Relaxed structures from a DFT study of an As dangling bond (backed by two Ga and one In) near the interface of Al2O3 on In0.5Ga0.5As(110)

They can include metastable forms and reference structures, such as a clean host or a free molecule. Learned potentials proposed many of the starting structures, and made any amorphous part.

A periodic cell (Al120As108Ga60H7In48O180, net moment 1 μB), relaxed in HSE06:
523
Lattice="11.849 12.4576 0 -11.849 12.4576 0 0.4713 -0.3127 30.4117" pbc="T T T"
As 1.671 4.132 0.15
As 1.664 16.594 0.144
As 1.642 8.241 0.189
As 7.365 8.25 0.184
As -4.481 8.278 0.191
As 1.649 20.7 0.193
As -10.195 12.449 0.308
As 1.647 12.449 0.312
As -4.017 16.561 0.444
As 7.817 16.601 0.429
Ga 3.109 6.197 0.491
Ga 3.11 18.656 0.49
Ga 9.076 14.365 0.646
Ga -2.947 6.464 0.662
Ga 8.95 10.015 0.725
Ga -2.937 10.083 0.736
As -4.172 12.267 0.7
Ga -2.795 14.284 0.689
Ga -2.951 18.892 0.664
Ga -9.092 10.308 0.829
Ga 2.746 10.306 0.828
As 7.759 12.275 0.83
Ga -9.058 14.561 0.877
Ga 2.777 14.565 0.874
H 8.586 12.29 2.103
In 0.229 16.59 2.343
In 0.242 4.14 2.353
In 0.266 8.243 2.419
In 0.289 20.682 2.435
In -5.778 8.221 2.472
In 6.076 8.214 2.473
In -11.664 12.368 2.486
In 0.203 12.37 2.504
In -5.717 16.621 2.499
In 6.132 16.63 2.5
As -1.342 2.04 2.62
As -1.395 6.208 2.553
As 4.458 6.169 2.581
As -7.407 10.281 2.613
As -1.401 10.288 2.635
As 4.428 10.263 2.61
In -5.923 12.396 2.64
As -1.343 14.476 2.638
As -7.348 14.558 2.628
As 4.482 14.58 2.627
As 4.457 18.63 2.581
As -1.394 18.661 2.555
As -1.381 22.706 2.634
In 5.863 12.401 2.697
As 1.711 4.117 4.569
Ga -2.794 6.191 4.632
Ga 3.134 6.158 4.65
As -4.199 8.246 4.585
As 1.739 8.23 4.603
As 7.65 8.246 4.586
As -10.11 12.402 4.616
As -4.181 12.405 4.626
As 1.752 12.402 4.629
Ga 9.022 14.48 4.641
As -4.169 16.569 4.616
As 1.701 16.575 4.566
As 7.68 16.569 4.615
Ga -2.794 18.646 4.634
As 1.754 20.683 4.612
Ga -8.76 10.313 4.685
Ga -2.822 10.307 4.66
Ga 3.089 10.305 4.693
Ga 9.015 10.317 4.653
As 7.62 12.405 4.665
Ga -8.762 14.507 4.685
Ga -2.811 14.492 4.653
Ga 3.085 14.517 4.695
Ga 3.137 18.613 4.653
As -1.462 2.021 6.711
In 0.134 4.097 6.664
As -1.456 6.174 6.715
As 4.474 6.17 6.72
In -5.775 8.239 6.686
In 0.135 8.246 6.669
In 6.076 8.239 6.689
As -7.361 10.326 6.713
As -1.45 10.333 6.71
As 4.488 10.324 6.721
In -11.708 12.412 6.689
In -5.785 12.417 6.721
In 0.145 12.411 6.696
As -7.383 14.493 6.745
As -1.454 14.482 6.722
In -5.77 16.561 6.704
In 0.136 16.563 6.669
In 6.082 16.559 6.706
As -1.457 18.636 6.717
As 4.477 18.623 6.722
In 0.132 20.711 6.667
As -1.458 22.795 6.704
In 6.063 12.416 6.772
As 4.466 14.495 6.754
As 1.707 4.101 8.77
Ga -2.818 6.173 8.799
Ga 3.082 6.174 8.765
As -4.183 8.25 8.769
As 1.716 8.255 8.755
As 7.667 8.251 8.773
Ga -8.754 10.328 8.759
Ga -2.826 10.334 8.77
Ga 3.094 10.325 8.764
Ga 9.026 10.335 8.773
As -10.125 12.407 8.776
As -4.193 12.414 8.801
As 1.726 12.407 8.782
As 7.66 12.414 8.835
Ga -8.766 14.49 8.816
Ga -2.82 14.484 8.799
Ga 3.082 14.493 8.821
Ga 9.032 14.483 8.798
As -4.189 16.556 8.795
As 1.707 16.562 8.774
As 7.662 16.554 8.797
Ga -2.818 18.632 8.8
Ga 3.082 18.634 8.766
As 1.716 20.715 8.752
As 4.47 6.172 10.807
In -5.786 8.24 10.843
In 6.064 8.241 10.846
In 0.133 8.264 10.847
As -7.356 10.331 10.788
As -1.477 10.339 10.835
As 4.492 10.33 10.794
As 4.47 18.63 10.808
In 0.137 20.723 10.848
As -1.474 22.795 10.838
In 0.138 -0.047 10.865
As -1.465 2.03 10.879
In 0.142 4.093 10.88
As -1.454 6.174 10.88
In -5.801 12.43 10.884
In 0.137 12.411 10.867
In 6.047 12.43 10.908
As -7.403 14.489 10.897
As -1.467 14.487 10.879
As 4.445 14.49 10.903
In -5.792 16.553 10.873
In 0.139 16.552 10.882
In 6.058 16.553 10.874
As -1.454 18.634 10.882
Ga -2.929 10.356 12.844
Ga 8.923 10.356 12.848
As 1.769 4.098 12.944
Ga -2.845 6.174 12.947
Ga 3.116 6.18 12.863
As -4.233 8.233 12.949
As 1.76 8.266 12.896
Ga -8.681 10.33 12.858
Ga 3.166 10.329 12.862
As -10.093 12.377 12.932
As 1.755 12.377 12.934
Ga -2.862 14.492 12.945
Ga 8.989 14.49 12.946
As 1.767 16.557 12.946
Ga -2.845 18.633 12.948
Ga 3.117 18.637 12.864
As 1.763 20.724 12.896
As 7.616 8.234 12.952
As -4.259 12.45 12.995
As 7.591 12.449 13.012
Ga -8.732 14.463 13.01
Ga 3.116 14.464 13.014
As -4.237 16.572 12.984
As 7.612 16.571 12.986
As -1.385 2.059 14.947
In 0.101 8.33 14.927
As -1.576 10.297 14.856
As -7.258 10.401 14.87
As 4.587 10.401 14.876
In 0.004 12.352 14.879
In 11.855 12.351 14.879
As -1.387 14.518 14.946
In 0.107 20.789 14.93
As -1.573 22.753 14.859
In 0.197 4.111 15.029
As -1.411 6.18 14.988
As 4.381 6.174 14.976
In -5.84 8.221 15.038
In 6.007 8.223 15.04
In 0.196 16.571 15.03
As -1.411 18.641 14.989
As 4.383 18.629 14.977
As -7.39 14.464 15.148
In -5.851 16.553 15.079
In 5.998 16.55 15.082
As 4.458 14.463 15.152
In -5.606 12.463 15.297
In 6.241 12.461 15.308
Ga 2.611 6.453 16.695
Ga -8.816 10.312 16.733
Ga 3.024 10.304 16.734
Ga 2.613 18.911 16.695
Ga -2.915 10.281 16.931
Ga 8.935 10.281 16.933
As -10.222 12.372 16.918
As 1.624 12.369 16.919
As -3.957 16.338 16.946
As 7.893 16.337 16.948
Ga -2.835 6.057 17.001
Ga -9.041 14.494 17.023
Ga 2.804 14.492 17.024
Ga -2.836 18.515 17
As 1.376 8.486 17.136
As 1.386 20.95 17.136
As -4.277 8.094 17.171
As 7.572 8.093 17.171
Ga -2.319 14.298 17.234
Ga 9.533 14.297 17.235
As 1.483 4.255 17.323
As 1.481 16.713 17.323
As -4.03 12.464 17.431
As 7.822 12.463 17.439
H -7.862 10.424 17.997
H 3.975 10.409 18.001
H 7.115 16.45 18.24
H -4.737 16.451 18.237
O 3.58 6.631 18.335
O -1.523 9.974 18.3
O 3.58 19.088 18.336
O -1.521 22.431 18.3
O -1.088 2.788 18.439
O -1.09 15.244 18.438
O -1.895 5.532 18.849
O -1.896 17.989 18.847
O -8.457 13.907 18.903
O 3.39 13.907 18.903
Al -0.553 4.397 19.061
O -1.394 12.906 19.075
O 10.458 12.907 19.073
O -6.872 16.513 19.148
O 4.976 16.513 19.149
Al -0.554 16.853 19.059
Al -0.869 11.322 19.224
Al 10.981 11.323 19.223
Al -9.755 12.592 19.289
Al 2.093 12.591 19.29
Al 3.789 5.278 19.411
Al 3.789 17.735 19.412
Al 3.857 7.842 19.58
Al -4.816 8.438 19.623
Al 7.034 8.437 19.623
O -6.692 9.021 19.587
O 5.158 9.019 19.586
Al 3.856 20.3 19.58
Al -2.118 9.092 19.735
O -3.808 9.865 19.697
O 8.042 9.864 19.696
O 0.792 11.165 19.733
Al -2.118 21.55 19.735
O 0.793 23.623 19.732
O -3.096 7.65 19.876
O -3.095 20.107 19.876
Al -0.701 1.796 19.953
Al -0.704 14.253 19.954
Al -7.835 15.133 20.001
Al 4.013 15.133 20.001
O -5.587 11.56 20.076
O 6.261 11.559 20.075
O 2.775 4.078 20.238
O 2.774 16.535 20.239
O 1.095 1.353 20.271
Al -2.857 6.016 20.254
Al -6.998 10.608 20.338
Al 4.85 10.606 20.337
O -8.653 11.272 20.254
O 3.195 11.271 20.254
O 1.093 13.81 20.27
Al -2.856 18.474 20.253
O 0.722 5.708 20.432
O 2.294 8.361 20.351
O -5.92 14.749 20.428
O 5.927 14.749 20.428
Al -5.619 16.466 20.41
Al 6.229 16.466 20.411
O 0.722 18.166 20.433
O 2.293 20.819 20.351
O -4.509 5.373 20.542
O 4.518 6.495 20.525
Al 1.884 10.1 20.541
O -4.508 17.831 20.54
O 4.518 18.953 20.525
Al 1.885 22.558 20.541
O -0.922 3.594 20.718
O -0.572 8.525 20.679
O -0.923 16.051 20.717
O -0.572 20.982 20.68
O -1.786 10.716 20.778
O 10.063 10.717 20.777
Al -3.757 11.188 20.778
Al 8.091 11.188 20.775
Al -5.54 13.124 20.773
Al 6.308 13.123 20.771
Al 0.788 7.391 20.913
Al 0.788 19.848 20.912
O -3.812 12.969 21.127
O 8.035 12.97 21.124
O -5.161 7.939 21.397
O 6.689 7.939 21.396
Al 1.656 4.614 21.497
Al 1.656 17.07 21.497
Al 5.928 6.315 21.611
Al 5.927 18.773 21.611
O -1.188 13.653 21.702
O 10.662 13.653 21.7
O -8.314 14.593 21.682
O 3.534 14.592 21.681
Al 1.842 1.782 21.797
Al 1.84 14.238 21.796
O -2.024 5.918 21.871
O -6.413 16.956 21.925
O 5.434 16.956 21.925
O -2.024 18.376 21.87
Al -0.673 9.932 21.983
Al -0.674 22.39 21.983
O -6.879 10.18 22.112
O 4.969 10.178 22.11
O -6.62 12.862 22.085
O 5.229 12.861 22.084
Al -1.636 4.185 22.236
O 1.184 9.95 22.157
Al -2.844 13.857 22.243
Al 9.005 13.857 22.239
Al -1.636 16.642 22.236
O 1.183 22.408 22.156
O -4.102 10.474 22.406
O 7.746 10.474 22.404
O 1.127 3.198 22.521
O 1.126 15.655 22.521
Al -5.405 9.247 22.554
Al 6.445 9.246 22.553
O -3.109 15.59 22.613
O 8.74 15.59 22.611
O 2.614 5.431 22.729
O 0.565 7.077 22.724
O 2.614 17.888 22.729
O 0.565 19.536 22.723
Al -1.223 7.139 23.006
O -10.446 12.957 22.966
O 1.403 12.956 22.966
Al -7.04 14.42 23.002
Al 4.808 14.419 23
Al -1.223 19.598 23.004
Al -0.393 12.87 23.066
Al 11.457 12.871 23.064
O 5.185 6.585 23.178
O -1.431 8.867 23.192
Al -7.101 11.599 23.247
Al 4.748 11.597 23.244
O 5.184 19.042 23.179
O -1.432 21.326 23.192
Al 4.311 5.022 23.343
O -0.814 11.23 23.3
O 11.034 11.231 23.299
Al 4.31 17.479 23.343
O -0.724 4.376 23.722
Al 1.955 9.656 23.722
O -2.912 12.883 23.721
O 8.934 12.884 23.718
O -0.724 16.831 23.722
Al 1.953 22.114 23.722
O 2.882 8.175 23.835
O 2.881 20.633 23.837
Al 1.956 6.613 23.923
O -5.408 14.416 23.892
O 6.439 14.416 23.891
Al 1.955 19.07 23.922
Al -3.901 11.379 23.959
Al 7.946 11.379 23.957
O -7.582 15.866 24.048
O 4.266 15.865 24.049
O -8.659 10.893 24.135
O 3.194 10.891 24.137
Al -4.258 15.746 24.117
Al 7.589 15.746 24.113
O -5.725 8.722 24.184
O 6.126 8.722 24.184
O -5.6 11.683 24.194
O 6.247 11.68 24.193
O -7.771 13.184 24.164
O 4.08 13.183 24.164
Al 0.459 2.986 24.301
Al 0.458 15.442 24.302
O -0.676 1.55 24.374
Al 4.516 7.641 24.406
O -0.675 14.006 24.377
Al 4.515 20.098 24.407
Al -9.513 13.016 24.489
Al 2.336 13.016 24.488
O -1.733 6.698 24.624
Al -1.138 10.03 24.602
O -1.733 19.153 24.621
Al -1.139 22.49 24.602
O -4.924 17.197 24.665
O 6.925 17.199 24.658
O 3.586 6.02 24.913
O 0.689 9.677 24.916
O 3.585 18.477 24.913
O 0.687 22.136 24.917
O 2.054 2.232 24.961
O -2.988 10.268 24.958
O 8.861 10.272 24.959
O 2.054 14.689 24.962
Al -2.351 13.728 25.237
Al 9.498 13.73 25.229
Al -0.622 5.328 25.264
Al -5.849 13.121 25.274
Al 5.992 13.118 25.272
Al -0.622 17.783 25.262
O 0.897 6.391 25.396
O -3.036 15.364 25.355
O 8.811 15.365 25.352
O 0.896 18.846 25.393
Al -8.164 15.239 25.579
Al 3.684 15.24 25.581
O 0.236 3.834 25.858
Al -5.305 8.493 25.9
Al 6.544 8.493 25.9
O 0.236 16.291 25.858
Al -8.539 11.025 25.974
Al 3.313 11.027 25.976
O -9.808 12.253 26.042
O 2.044 12.255 26.042
O -4.134 12.916 25.959
O 7.708 12.918 25.957
O -4.331 6.999 26.072
O -7.037 8.161 26.126
O 4.812 8.164 26.125
O -4.333 19.456 26.073
Al -2.582 7.021 26.156
Al -2.584 19.475 26.152
O -6.931 11.451 26.3
O 4.921 11.46 26.306
O -6.84 14.255 26.336
O 5.006 14.253 26.338
Al -5.006 17.754 26.294
Al 6.842 17.755 26.287
O -1.082 10.304 26.375
O -1.083 22.766 26.376
Al 3.771 5.606 26.643
Al 3.771 18.062 26.643
O 2.984 3.981 26.738
O 2.982 16.438 26.74
O -1.66 5.637 26.759
O 2.514 9.706 26.822
Al 0.648 9.938 26.771
Al -2.873 10.087 26.781
Al 8.976 10.088 26.782
O -1.66 18.093 26.756
O 2.512 22.162 26.822
Al 0.647 22.398 26.771
O -4.72 9.806 26.916
O 7.129 9.806 26.916
O -1.768 13.866 26.884
O 10.076 13.863 26.878
O 5.362 5.43 27.073
Al 1.171 6.812 27.144
O 5.362 17.882 27.069
Al 1.173 19.267 27.14
Al -2.874 15.496 27.158
Al 8.973 15.495 27.155
Al 1.314 3.663 27.254
O -2.406 8.36 27.282
Al 1.311 16.117 27.255
O -2.406 20.816 27.275
O 2.889 6.959 27.432
O 2.889 19.415 27.432
Al 3.729 8.561 27.512
O 7.718 16.75 27.483
O -4.128 16.752 27.493
Al 3.728 21.017 27.513
O 0.293 8.271 27.588
O 0.294 20.725 27.581
Al -6.102 10.722 27.679
Al 5.75 10.723 27.682
Al -3.936 12.785 27.727
Al 7.913 12.788 27.72
O 0.935 1.97 27.82
Al -10.097 12.772 27.825
Al 1.75 12.772 27.822
O 0.932 14.426 27.826
O 0.734 5.263 27.949
O 0.734 17.721 27.947
O 0.496 11.449 27.957
O -2.777 11.457 27.963
O 9.065 11.457 27.972
O 0.493 23.909 27.96
Al -6.894 13.661 28.079
Al 4.954 13.655 28.081
Al -0.771 1.847 28.236
O -8.461 13.006 28.237
O 3.386 13 28.242
O -1.454 3.496 28.309
Al -1.002 5.2 28.345
O -5.58 12.326 28.277
O 6.277 12.322 28.292
Al -0.776 14.303 28.253
O -3.815 14.433 28.269
O 8.035 14.434 28.273
O -1.454 15.955 28.314
Al -1.001 17.656 28.342
O -7.116 9.571 28.473
O 4.735 9.572 28.473
Al -1.196 8.251 28.624
Al -1.194 20.699 28.612
Al -1.13 11.469 28.773
Al 10.714 11.471 28.775
Al -4.896 15.757 28.866
Al 6.945 15.761 28.856
O -6.42 15.012 29.03
O 5.427 15.009 29.027
O -1.344 6.597 29.345
O -1.345 19.051 29.341
O -1.279 9.811 29.49
O -1.157 13.144 29.503
O 10.692 13.156 29.493
O -1.275 22.26 29.477
H 4.653 5.903 29.751
H 4.656 18.347 29.751
